Relaxed structures from a DFT study of an O vacancy in a stack of monoclinic ZrO2(010) between TiN(001) electrodes

They can include metastable forms and reference structures, such as a clean host or a free molecule. Learned potentials proposed many of the starting structures, and made any amorphous part.

A periodic cell (N60O111Ti60Zr56, net moment 0.6 μB), relaxed in r2SCAN:
287
Lattice="10.6607 0 0 3.6445 10.1684 0 0.1102 0.0105 29.9772" pbc="T T T"
Ti 9.617 1.46 0.022
Ti 5.584 2.362 0.033
N 5.873 4.399 0.049
Ti 3.798 4.832 0.05
N 12.358 5.228 0.047
Ti 10.273 5.697 0.032
N 8.228 6.083 0.004
Ti 4.48 8.95 0.043
Ti 3.172 0.583 0.078
N 7.601 1.879 0.07
Ti 7.909 3.983 0.101
Ti 6.188 6.483 0.056
Ti 12.651 7.252 0.084
N 10.621 7.768 0.067
Ti 8.553 8.131 0.085
N 6.482 8.627 0.064
Ti 10.885 9.932 0.101
Ti 5.224 0.158 2.111
N 3.148 0.586 2.099
Ti 1.075 0.993 2.064
N 9.673 1.425 2.096
N 5.532 2.282 2.112
Ti 3.452 2.719 2.105
N 1.397 3.113 2.081
Ti 10.002 3.528 2.056
N 7.932 3.97 2.112
N 3.778 4.816 2.113
Ti 12.363 5.229 2.135
N 10.3 5.654 2.119
N 6.167 6.507 2.119
Ti 4.098 6.924 2.135
N 12.689 7.349 2.129
Ti 10.628 7.764 2.146
N 8.553 8.205 2.135
Ti 6.477 8.629 2.137
N 4.41 9.045 2.097
Ti 12.996 9.483 2.063
N 10.935 9.897 2.148
Ti 7.612 1.855 2.156
Ti 5.848 4.388 2.15
Ti 8.236 6.094 2.159
N 5.219 0.157 4.217
Ti 3.141 0.584 4.19
N 1.081 1.002 4.193
Ti 9.682 1.422 4.215
N 7.607 1.847 4.24
Ti 5.533 2.277 4.225
N 3.465 2.697 4.2
Ti 1.384 3.119 4.227
N 9.992 3.538 4.228
Ti 7.938 3.956 4.237
N 5.855 4.387 4.238
Ti 3.778 4.81 4.217
N 12.373 5.235 4.242
Ti 10.31 5.645 4.242
N 8.238 6.082 4.236
Ti 6.169 6.503 4.23
N 4.099 6.932 4.216
Ti 12.683 7.363 4.229
Ti 8.559 8.206 4.231
N 6.482 8.63 4.226
Ti 4.397 9.066 4.214
N 13.005 9.475 4.229
Ti 10.955 9.892 4.243
N 10.62 7.777 4.255
Ti 5.213 0.165 6.306
N 3.149 0.577 6.32
Ti 1.083 1.014 6.314
N 9.675 1.422 6.346
Ti 7.599 1.824 6.326
Ti 3.471 2.674 6.29
N 1.4 3.119 6.327
N 7.922 3.953 6.327
Ti 5.856 4.392 6.349
N 3.788 4.814 6.307
N 10.308 5.657 6.344
Ti 8.247 6.076 6.315
N 6.171 6.514 6.318
Ti 4.095 6.948 6.291
N 12.692 7.361 6.338
N 8.548 8.203 6.337
Ti 6.488 8.63 6.319
N 4.417 9.061 6.322
N 10.934 9.894 6.34
N 5.538 2.268 6.352
Ti 9.987 3.539 6.407
Ti 12.383 5.242 6.375
Ti 10.615 7.777 6.383
Ti 13.013 9.476 6.391
N 5.212 0.151 8.403
Ti 3.169 0.603 8.438
N 1.081 1.03 8.421
Ti 9.669 1.42 8.409
Ti 5.491 2.216 8.435
N 3.473 2.688 8.385
Ti 1.477 3.056 8.378
Ti 7.887 3.929 8.376
Ti 3.83 4.816 8.351
Ti 10.239 5.653 8.393
N 8.245 6.066 8.392
Ti 6.174 6.541 8.377
N 4.11 6.95 8.368
Ti 12.783 7.388 8.392
Ti 8.484 8.231 8.387
Ti 4.481 9.053 8.378
Ti 10.872 9.94 8.382
N 7.584 1.811 8.478
N 5.862 4.389 8.474
N 12.4 5.258 8.502
N 10.602 7.772 8.515
N 6.486 8.629 8.515
N 9.979 3.539 8.581
N 13.04 9.484 8.572
O 3.055 0.473 10.412
O 3.877 4.81 10.416
O 6.223 6.533 10.422
O 1.373 3.229 10.472
O 7.831 3.698 10.544
O 4.502 9.103 10.465
O 11.042 9.772 10.467
O 5.592 2.388 10.606
O 12.619 7.449 10.638
O 8.444 8.206 10.573
O 9.491 1.457 10.669
Zr 5.871 4.56 10.69
Zr 2.014 5.328 10.685
O 10.467 5.612 10.672
Zr 10.363 7.764 10.68
Zr 9.831 3.606 10.774
Zr 13.248 9.479 10.837
Zr 6.441 8.494 11
Zr 7.217 1.513 11.271
Zr 1.799 1.476 11.526
O 10.798 3.062 12.647
O 0.534 0.36 12.715
O 5.471 4.723 12.735
O 12.3 9.941 12.718
O 6.029 0.504 12.774
O 2.422 5.289 12.776
O 5.342 7.579 12.771
O 10.584 7.631 12.778
O 6.801 9.781 12.75
O 8.289 5.198 12.855
O 2.825 2.366 12.984
O 7.974 2.452 13.013
Zr 9.723 1.425 13.699
Zr 4.159 6.111 13.709
Zr 4.407 1.181 13.759
Zr 9.432 6.35 13.925
Zr 6.951 4.11 14.05
Zr 1.48 3.85 14.086
Zr 10.836 9.313 14.066
Zr 5.486 9.096 14.187
O 4.98 2.87 14.72
O 9.045 8.15 14.725
O 3.781 7.911 14.771
O 10.839 5.342 15.013
O 10.32 2.815 15.101
O 8.651 0.361 15.237
O 5.467 5.371 15.228
O 3.339 0.285 15.272
O 2.845 5.251 15.254
O 0.667 0.245 15.356
O 5.988 0.327 15.385
O 8.12 5.406 15.379
O 2.255 2.833 15.607
O 11.763 8.02 15.588
O 7.497 2.948 15.694
O 6.488 7.998 15.658
Zr 4.034 3.865 16.267
Zr 13.554 9.079 16.263
Zr 9.251 3.891 16.418
Zr 8.259 9.101 16.367
Zr 11.966 6.263 16.682
Zr 1.992 1.146 16.8
Zr 7.33 1.192 16.808
Zr 6.599 6.261 16.783
O 2.914 7.356 17.436
O 8.322 7.358 17.449
O 3.812 2.196 17.465
O 9.066 2.238 17.578
O 10.506 5.017 17.703
O 5.152 4.868 17.791
O 4.215 9.924 17.849
O 2.492 4.861 17.894
O 12.216 9.938 17.907
O 6.881 9.953 17.931
O 9.556 9.953 17.886
O 7.82 4.865 17.955
O 1.077 2.277 18.201
O 6.425 2.27 18.27
O 5.619 7.31 18.275
Zr 3.873 6.236 18.899
Zr 9.244 6.279 18.94
Zr 10.044 1.129 18.981
Zr 4.714 1.182 18.988
Zr 6.516 4.005 19.395
Zr 11.868 3.992 19.359
Zr 5.643 9.042 19.388
Zr 10.955 9.094 19.405
O 4.76 2.93 20.064
O 10.111 2.901 20.055
O 3.896 7.97 20.076
O 9.251 7.995 20.084
O 2.611 5.392 20.438
O 10.618 5.365 20.427
O 0.805 0.276 20.48
O 3.461 0.27 20.498
O 6.115 0.291 20.54
O 8.788 0.282 20.533
O 5.272 5.389 20.497
O 7.949 5.391 20.475
O 2.127 2.896 20.796
O 7.403 2.901 20.872
O 6.604 8.002 20.88
O 11.878 7.979 20.855
Zr 9.166 3.941 21.5
Zr 3.838 3.997 21.521
Zr 13.642 9.004 21.527
Zr 8.33 9.045 21.578
Zr 2.084 1.152 21.984
Zr 11.858 6.234 21.976
Zr 6.566 6.267 21.999
Zr 7.36 1.232 22.098
O 3.786 2.302 22.655
O 9.089 2.273 22.711
O 2.826 7.363 22.73
O 8.254 7.366 22.824
O 10.473 4.801 22.929
O 4.206 9.936 22.978
O 9.505 10.071 23.025
O 2.459 4.827 23.088
O 5.131 4.849 23.061
O 7.766 4.851 23.105
O 1.021 2.274 23.307
O 5.449 7.367 23.308
O 10.853 7.292 23.449
O 6.861 10.107 23.358
O 12.121 10.1 23.484
O 6.42 2.35 23.562
Zr 10.143 1.188 24.148
Zr 9.261 5.969 24.119
Zr 3.826 6.219 24.149
Zr 4.702 1.427 24.262
Zr 10.592 9.025 24.541
Zr 12.047 3.806 24.625
Zr 5.511 8.965 24.578
Zr 6.378 4.219 24.702
O 2.758 2.613 25.479
O 10.243 2.647 25.519
O 10.643 5.015 25.546
O 4.011 7.797 25.496
O 5.628 0.082 25.618
O 0.846 0.297 25.589
O 5.181 5.552 25.616
O 2.391 5.654 25.604
O 5.186 2.885 25.654
O 7.945 5.237 25.68
O 9.636 7.401 25.651
O 6.898 8.289 25.798
O 11.959 8.673 25.969
Zr 11.509 6.646 26.539
Zr 7.827 6.994 26.908
Zr 3.784 2.986 27.316
Zr 4.315 6.752 27.297
Zr 10.168 3.634 27.406
Zr 1.305 0.835 27.59
Zr 5.424 0.175 27.727
O 3.341 0.835 27.725
O 9.905 1.331 27.844
O 1.491 2.998 27.833
Zr 12.892 9.447 27.771
O 10.373 5.649 27.928
O 12.933 7.292 27.93
O 4.39 9.011 27.921
O 5.548 2.215 28.026
O 3.866 4.864 27.954
O 6.2 6.581 27.984
O 8.709 8.338 28.044
O 11.023 10.062 28.024
N 10.085 3.558 29.821
N 1.21 0.971 29.861
N 3.569 2.74 29.916
N 4.212 6.925 29.93
N 13.084 9.467 29.915
N 5.317 0.176 29.966
Ti 1.497 3.213 29.973

A periodic cell (N60O111Ti60Zr56, net moment 0.5 μB), relaxed in HSE06:
287
Lattice="10.6607 0 0 3.6445 10.1684 0 0.1102 0.0105 29.9772" pbc="T T T"
N 5.18 0.159 -0.001
Ti 5.575 2.364 0.048
Ti 1.378 3.224 0.032
N 8.217 6.064 0.025
Ti 3.17 0.59 0.125
Ti 9.598 1.446 0.06
N 7.589 1.861 0.095
Ti 7.9 3.98 0.138
N 5.863 4.389 0.06
Ti 3.799 4.816 0.076
N 12.347 5.207 0.072
Ti 10.256 5.674 0.054
Ti 6.174 6.451 0.075
Ti 12.62 7.221 0.121
N 10.602 7.752 0.085
Ti 8.553 8.088 0.105
N 6.456 8.615 0.092
Ti 4.485 8.907 0.069
Ti 10.849 9.933 0.121
Ti 9.985 3.493 2.046
Ti 5.222 0.145 2.114
N 3.138 0.57 2.113
Ti 1.059 0.969 2.098
N 9.657 1.41 2.113
N 5.519 2.271 2.117
Ti 3.441 2.703 2.13
N 1.386 3.095 2.095
N 7.919 3.956 2.128
N 3.763 4.804 2.124
N 10.287 5.637 2.128
N 6.156 6.489 2.124
N 12.675 7.34 2.139
N 8.541 8.193 2.137
N 4.393 9.03 2.1
Ti 12.969 9.493 2.052
Ti 7.598 1.84 2.18
Ti 5.84 4.371 2.163
Ti 12.346 5.218 2.154
Ti 8.22 6.086 2.184
Ti 4.091 6.914 2.161
Ti 10.611 7.748 2.162
Ti 6.474 8.612 2.153
N 10.921 9.879 2.16
N 5.204 0.146 4.215
Ti 3.121 0.577 4.172
N 1.07 0.986 4.193
Ti 9.678 1.408 4.204
N 7.593 1.837 4.236
Ti 5.516 2.276 4.231
N 3.45 2.686 4.202
Ti 1.365 3.113 4.236
N 9.98 3.524 4.231
Ti 7.935 3.939 4.231
N 5.84 4.374 4.239
Ti 3.755 4.794 4.219
N 12.36 5.22 4.244
N 8.224 6.066 4.241
Ti 6.15 6.477 4.229
N 4.087 6.914 4.219
Ti 12.664 7.349 4.21
Ti 8.553 8.188 4.224
N 6.469 8.615 4.221
Ti 4.365 9.053 4.222
N 12.992 9.46 4.228
Ti 10.304 5.618 4.253
N 10.606 7.763 4.256
Ti 10.96 9.883 4.253
Ti 5.201 0.147 6.287
N 3.134 0.561 6.312
Ti 1.066 0.999 6.28
N 9.66 1.407 6.33
Ti 7.581 1.805 6.297
N 5.526 2.253 6.343
Ti 3.464 2.652 6.268
N 1.388 3.105 6.321
N 7.908 3.941 6.311
Ti 5.851 4.395 6.348
N 3.779 4.8 6.297
N 10.294 5.647 6.327
Ti 8.24 6.069 6.291
N 6.158 6.505 6.307
Ti 4.081 6.939 6.262
N 12.675 7.344 6.322
N 8.535 8.192 6.326
Ti 6.484 8.606 6.308
N 4.401 9.048 6.313
N 10.915 9.879 6.328
Ti 9.967 3.543 6.424
Ti 12.373 5.24 6.369
Ti 10.589 7.762 6.372
Ti 12.983 9.443 6.409
Ti 1.48 3.012 8.346
Ti 3.827 4.811 8.325
N 4.092 6.94 8.34
N 5.193 0.139 8.38
Ti 3.161 0.584 8.425
N 1.064 1.018 8.375
Ti 9.647 1.407 8.371
Ti 5.475 2.205 8.403
N 3.46 2.672 8.363
Ti 7.87 3.906 8.354
Ti 10.216 5.63 8.368
N 8.238 6.052 8.366
Ti 6.156 6.529 8.354
Ti 12.786 7.38 8.373
Ti 8.447 8.232 8.364
Ti 4.477 9.045 8.351
Ti 10.853 9.947 8.352
N 7.575 1.8 8.45
N 5.849 4.378 8.461
N 12.39 5.241 8.486
N 10.583 7.765 8.497
N 6.466 8.621 8.5
N 13.023 9.476 8.55
N 9.974 3.517 8.552
O 2.989 0.461 10.389
O 1.38 3.209 10.441
O 3.873 4.806 10.386
O 6.197 6.534 10.394
O 11.006 9.762 10.446
O 7.84 3.713 10.53
O 8.417 8.195 10.541
O 4.46 9.071 10.455
O 9.468 1.447 10.647
O 5.615 2.386 10.588
O 10.465 5.596 10.647
O 12.582 7.43 10.604
Zr 10.329 7.742 10.648
Zr 9.844 3.58 10.706
Zr 5.868 4.555 10.659
Zr 2.013 5.321 10.656
Zr 13.202 9.462 10.753
Zr 6.409 8.494 10.981
Zr 7.22 1.507 11.269
Zr 1.825 1.5 11.577
O 10.838 3.074 12.623
O 5.5 4.732 12.723
O 6.807 9.812 12.747
O 12.307 9.968 12.686
O 0.576 0.417 12.768
O 6.047 0.532 12.794
O 2.45 5.295 12.756
O 5.363 7.596 12.771
O 10.555 7.658 12.756
O 8.288 5.247 12.899
O 2.876 2.389 12.995
O 7.99 2.477 12.984
Zr 9.718 1.465 13.663
Zr 4.19 6.11 13.702
Zr 4.429 1.194 13.78
Zr 9.462 6.365 13.946
Zr 1.507 3.867 14.088
Zr 6.976 4.142 14.051
Zr 10.872 9.325 14.058
Zr 5.524 9.098 14.196
O 5.005 2.871 14.747
O 3.837 7.906 14.786
O 9.119 8.147 14.775
O 10.883 5.36 15.009
O 10.338 2.833 15.078
O 8.7 0.367 15.221
O 2.893 5.234 15.228
O 5.511 5.376 15.218
O 3.389 0.287 15.287
O 0.738 0.208 15.407
O 6.042 0.32 15.394
O 8.161 5.408 15.402
O 2.279 2.837 15.607
O 6.552 7.999 15.645
O 11.827 8.03 15.566
O 7.547 2.949 15.673
Zr 4.054 3.866 16.265
Zr 13.59 9.082 16.258
Zr 9.274 3.887 16.415
Zr 8.297 9.106 16.378
Zr 11.975 6.297 16.702
Zr 2.025 1.159 16.813
Zr 7.365 1.207 16.804
Zr 6.625 6.277 16.786
O 3.821 2.22 17.488
O 2.915 7.378 17.453
O 8.32 7.376 17.48
O 9.085 2.253 17.586
O 10.513 5.035 17.698
O 5.162 4.889 17.786
O 2.493 4.9 17.895
O 4.237 9.949 17.879
O 6.908 9.975 17.94
O 9.58 9.978 17.895
O 12.238 9.966 17.907
O 7.831 4.884 17.96
O 1.09 2.295 18.198
O 6.436 2.289 18.25
O 5.619 7.33 18.253
Zr 3.897 6.248 18.892
Zr 9.266 6.285 18.933
Zr 4.745 1.202 18.991
Zr 10.077 1.152 18.985
Zr 6.536 4.009 19.397
Zr 11.89 4.004 19.363
Zr 5.67 9.055 19.383
Zr 10.986 9.107 19.399
O 4.803 2.933 20.086
O 10.151 2.914 20.067
O 3.949 7.968 20.087
O 9.303 7.998 20.088
O 2.637 5.397 20.434
O 10.645 5.374 20.419
O 0.846 0.275 20.487
O 3.5 0.277 20.51
O 6.158 0.289 20.54
O 8.832 0.28 20.539
O 5.298 5.388 20.492
O 7.971 5.392 20.472
O 2.163 2.906 20.788
O 11.929 7.989 20.826
O 7.447 2.901 20.852
O 6.65 8.007 20.855
Zr 3.849 4.009 21.519
Zr 9.182 3.955 21.495
Zr 13.687 9.005 21.507
Zr 8.362 9.043 21.556
Zr 2.106 1.181 21.998
Zr 6.577 6.29 21.994
Zr 11.865 6.27 21.975
Zr 7.397 1.25 22.102
O 3.781 2.335 22.679
O 9.106 2.294 22.709
O 2.816 7.401 22.739
O 8.243 7.383 22.814
O 10.464 4.847 22.919
O 4.205 9.965 22.982
O 9.52 10.081 23.022
O 2.458 4.87 23.074
O 5.126 4.88 23.059
O 7.759 4.875 23.094
O 1.033 2.299 23.314
O 5.444 7.385 23.298
O 10.835 7.33 23.432
O 6.86 10.147 23.374
O 6.426 2.37 23.527
O 12.111 10.169 23.555
Zr 9.248 6 24.113
Zr 3.823 6.247 24.149
Zr 10.163 1.225 24.162
Zr 4.754 1.404 24.226
Zr 12.028 3.862 24.614
Zr 5.489 8.991 24.566
Zr 10.614 9.041 24.564
Zr 6.343 4.233 24.683
O 2.696 2.748 25.539
O 10.248 2.662 25.54
O 10.612 5.036 25.544
O 4.043 7.795 25.511
O 5.649 0.09 25.626
O 0.856 0.311 25.599
O 5.169 2.862 25.621
O 7.883 5.309 25.636
O 5.127 5.525 25.617
O 2.35 5.716 25.576
O 9.627 7.41 25.655
O 6.887 8.352 25.785
O 11.943 8.66 26.002
Zr 11.486 6.647 26.554
Zr 7.776 7.046 26.872
Zr 3.765 2.985 27.317
Zr 4.289 6.738 27.314
Zr 10.194 3.616 27.444
Zr 1.292 0.811 27.629
Zr 5.406 0.172 27.749
O 3.323 0.846 27.714
Zr 12.867 9.434 27.832
O 9.906 1.301 27.864
O 1.485 2.957 27.904
O 12.92 7.285 27.949
O 5.52 2.204 28.041
O 3.845 4.855 27.972
O 10.413 5.61 27.956
O 6.181 6.595 27.98
O 4.363 9.005 27.952
O 10.994 10.04 28.05
O 8.665 8.335 28.062
N 10.079 3.538 29.84
N 1.204 0.934 29.889
N 4.201 6.912 29.947
N 13.065 9.45 29.942
N 3.555 2.725 29.952

A periodic cell (N60O111Ti60Zr56, net moment 1.3 μB), relaxed in HSE06:
287
Lattice="10.6607 0 0 3.6445 10.1684 0 0.1102 0.0105 29.9772" pbc="T T T"
N 5.195 0.16 0.006
Ti 1.4 3.233 0.034
N 8.232 6.065 0.028
Ti 3.185 0.589 0.129
Ti 9.61 1.45 0.062
N 7.605 1.862 0.097
Ti 5.592 2.369 0.057
Ti 7.912 3.982 0.143
N 5.88 4.392 0.061
Ti 3.818 4.82 0.082
N 12.362 5.209 0.064
Ti 10.271 5.675 0.061
Ti 6.192 6.45 0.082
Ti 12.625 7.218 0.127
N 10.618 7.753 0.082
Ti 8.572 8.083 0.112
N 6.472 8.614 0.093
Ti 4.501 8.902 0.074
Ti 10.866 9.939 0.12
Ti 10.004 3.488 2.041
Ti 12.986 9.5 2.048
Ti 5.242 0.152 2.115
N 3.158 0.572 2.12
Ti 1.078 0.967 2.095
N 9.675 1.411 2.118
N 5.535 2.274 2.121
Ti 3.456 2.7 2.134
N 1.403 3.097 2.097
N 7.937 3.958 2.13
N 3.78 4.807 2.127
Ti 12.369 5.222 2.15
N 10.304 5.638 2.129
N 6.173 6.493 2.129
N 12.693 7.345 2.142
N 8.558 8.195 2.141
N 4.411 9.032 2.109
Ti 7.614 1.839 2.184
Ti 5.851 4.371 2.166
Ti 8.234 6.088 2.19
Ti 4.112 6.921 2.167
Ti 10.626 7.753 2.162
Ti 6.492 8.619 2.152
N 10.94 9.88 2.163
N 5.226 0.147 4.217
Ti 3.137 0.576 4.179
N 1.09 0.99 4.197
Ti 9.701 1.409 4.208
N 7.614 1.839 4.237
Ti 5.536 2.278 4.23
N 3.468 2.69 4.203
Ti 1.381 3.115 4.241
N 9.999 3.527 4.232
Ti 7.958 3.943 4.23
N 5.859 4.378 4.244
Ti 3.772 4.801 4.216
N 12.379 5.224 4.248
Ti 10.326 5.623 4.248
N 8.244 6.068 4.245
Ti 6.169 6.487 4.233
N 4.104 6.919 4.227
Ti 12.681 7.352 4.206
Ti 8.576 8.187 4.221
N 6.488 8.617 4.232
Ti 4.382 9.06 4.232
N 13.012 9.464 4.234
N 10.626 7.764 4.26
Ti 10.985 9.882 4.26
Ti 5.226 0.147 6.286
N 3.157 0.565 6.315
Ti 1.093 1.012 6.291
N 9.683 1.409 6.332
Ti 7.601 1.806 6.298
N 5.548 2.257 6.342
Ti 3.489 2.664 6.267
N 1.409 3.111 6.318
N 7.927 3.946 6.311
N 3.8 4.806 6.298
N 10.313 5.65 6.326
Ti 8.256 6.073 6.292
N 6.178 6.509 6.311
Ti 4.102 6.94 6.272
N 12.698 7.348 6.327
N 8.558 8.193 6.326
Ti 6.51 8.601 6.337
N 4.424 9.053 6.321
N 10.937 9.879 6.329
Ti 9.985 3.549 6.426
Ti 5.867 4.404 6.357
Ti 12.398 5.239 6.383
Ti 10.608 7.763 6.383
Ti 13.003 9.444 6.425
Ti 1.498 3.016 8.343
Ti 3.846 4.802 8.332
Ti 10.874 9.955 8.35
N 5.222 0.141 8.374
Ti 3.201 0.601 8.416
N 1.094 1.024 8.406
Ti 9.665 1.415 8.371
Ti 5.5 2.212 8.397
N 3.485 2.683 8.361
Ti 7.891 3.904 8.354
Ti 10.231 5.629 8.371
N 8.256 6.054 8.372
Ti 6.176 6.525 8.357
N 4.113 6.953 8.36
Ti 12.818 7.377 8.389
Ti 8.471 8.225 8.371
Ti 4.502 9.085 8.353
N 7.597 1.802 8.459
N 9.992 3.519 8.541
N 5.87 4.376 8.461
N 12.405 5.238 8.486
N 10.612 7.765 8.497
N 6.485 8.629 8.53
N 13.047 9.479 8.555
O 3.099 0.485 10.396
O 3.892 4.805 10.398
O 6.213 6.53 10.411
O 11.017 9.766 10.446
O 1.373 3.189 10.452
O 7.848 3.69 10.546
O 4.517 9.288 10.533
O 5.621 2.377 10.6
Zr 5.884 4.545 10.644
Zr 2.026 5.302 10.629
O 12.615 7.42 10.627
Zr 10.354 7.73 10.636
O 8.449 8.193 10.552
O 9.531 1.441 10.669
Zr 9.851 3.585 10.685
O 10.476 5.595 10.657
Zr 13.19 9.45 10.729
Zr 6.452 8.486 10.929
Zr 7.217 1.501 11.277
Zr 1.707 1.36 11.419
O 10.754 3.073 12.635
O 5.497 4.72 12.722
O 6.794 9.711 12.727
O 12.279 9.979 12.691
O 6.012 0.51 12.793
O 2.463 5.233 12.77
O 5.262 7.574 12.759
O 10.551 7.658 12.762
O 0.578 0.406 12.871
O 2.77 2.295 12.895
O 8.251 5.259 12.895
O 7.939 2.465 13.013
Zr 4.338 1.179 13.688
Zr 9.687 1.443 13.682
Zr 4.205 6.095 13.673
Zr 9.453 6.357 13.925
Zr 1.501 3.778 13.969
Zr 6.968 4.123 14.035
Zr 10.83 9.328 14.05
Zr 5.458 9.097 14.171
O 4.943 2.846 14.697
O 3.817 7.877 14.835
O 9.111 8.132 14.782
O 10.889 5.303 14.912
O 10.3 2.788 15.111
O 3.346 0.288 15.243
O 8.667 0.328 15.244
O 5.495 5.353 15.214
O 2.866 5.257 15.266
O 0.704 0.176 15.45
O 6.024 0.304 15.417
O 8.164 5.397 15.406
O 2.262 2.835 15.57
O 6.542 7.989 15.633
O 11.805 7.968 15.589
O 7.515 2.955 15.701
Zr 4.058 3.828 16.25
Zr 13.557 9.052 16.284
Zr 9.266 3.885 16.42
Zr 8.261 9.116 16.353
Zr 12.102 6.148 16.504
Zr 1.988 1.161 16.786
Zr 7.338 1.201 16.804
Zr 6.622 6.277 16.764
O 3.813 2.203 17.458
O 2.837 7.347 17.497
O 8.327 7.391 17.486
O 9.055 2.262 17.605
O 10.532 5.162 17.643
O 5.169 4.877 17.772
O 2.519 4.839 17.88
O 4.198 9.943 17.901
O 6.869 9.98 17.918
O 9.548 9.965 17.918
O 12.2 9.967 17.939
O 7.835 4.893 17.977
O 1.058 2.307 18.174
O 5.599 7.327 18.233
O 6.413 2.276 18.263
Zr 3.896 6.229 18.885
Zr 4.706 1.202 18.986
Zr 10.054 1.158 18.987
Zr 9.2 6.287 18.971
Zr 6.512 4 19.394
Zr 11.884 4.005 19.356
Zr 5.646 9.054 19.373
Zr 10.945 9.201 19.471
O 4.766 2.943 20.067
O 10.138 2.929 20.066
O 3.948 7.954 20.089
O 9.286 8.018 20.115
O 2.62 5.4 20.418
O 10.632 5.404 20.367
O 0.819 0.275 20.485
O 3.467 0.28 20.497
O 5.284 5.384 20.488
O 7.957 5.41 20.466
O 6.125 0.332 20.568
O 8.798 0.294 20.562
O 2.139 2.912 20.778
O 6.63 8.009 20.845
O 11.928 7.982 20.772
O 7.418 2.919 20.866
Zr 3.828 4.015 21.522
Zr 9.162 3.958 21.498
Zr 13.677 9.001 21.494
Zr 8.315 9.065 21.595
Zr 2.075 1.184 21.996
Zr 6.546 6.305 22.003
Zr 11.84 6.285 21.968
Zr 7.362 1.284 22.154
O 3.762 2.336 22.667
O 9.081 2.322 22.728
O 2.779 7.414 22.737
O 8.198 7.405 22.826
O 10.443 4.875 22.877
O 4.17 9.977 22.978
O 9.486 10.107 23.039
O 2.433 4.879 23.067
O 5.103 4.893 23.058
O 7.743 4.894 23.087
O 1.015 2.312 23.309
O 5.404 7.405 23.279
O 6.832 10.143 23.348
O 10.799 7.368 23.394
O 6.383 2.401 23.542
O 8.428 0.046 23.599
Zr 9.244 6.014 24.107
Zr 10.152 1.234 24.181
Zr 3.801 6.256 24.151
Zr 4.703 1.45 24.268
Zr 12.041 3.846 24.632
Zr 5.464 8.998 24.574
Zr 10.579 9.061 24.584
Zr 6.341 4.262 24.694
O 2.754 2.705 25.495
O 10.276 2.686 25.542
O 10.623 5.07 25.493
O 4.017 7.805 25.505
O 5.615 0.116 25.63
O 0.843 0.321 25.595
O 7.888 5.32 25.634
O 5.134 5.563 25.605
O 2.363 5.691 25.588
O 9.617 7.423 25.646
O 5.192 2.898 25.651
O 6.867 8.356 25.78
O 11.927 8.654 25.998
Zr 11.487 6.648 26.551
Zr 7.772 7.059 26.873
Zr 3.777 2.983 27.336
Zr 4.294 6.747 27.322
Zr 10.205 3.61 27.473
Zr 1.304 0.802 27.661
O 3.335 0.845 27.718
Zr 5.413 0.176 27.774
Zr 12.873 9.434 27.84
O 9.918 1.303 27.86
O 1.511 2.958 27.887
O 10.416 5.609 27.943
O 12.927 7.284 27.944
O 4.376 8.994 27.948
O 5.528 2.21 28.048
O 3.866 4.858 27.97
O 6.189 6.595 27.982
O 11.005 10.049 28.042
O 8.675 8.333 28.059
N 10.097 3.54 29.836
N 1.218 0.934 29.888
N 4.215 6.913 29.95
N 13.081 9.451 29.942
N 3.57 2.729 29.952
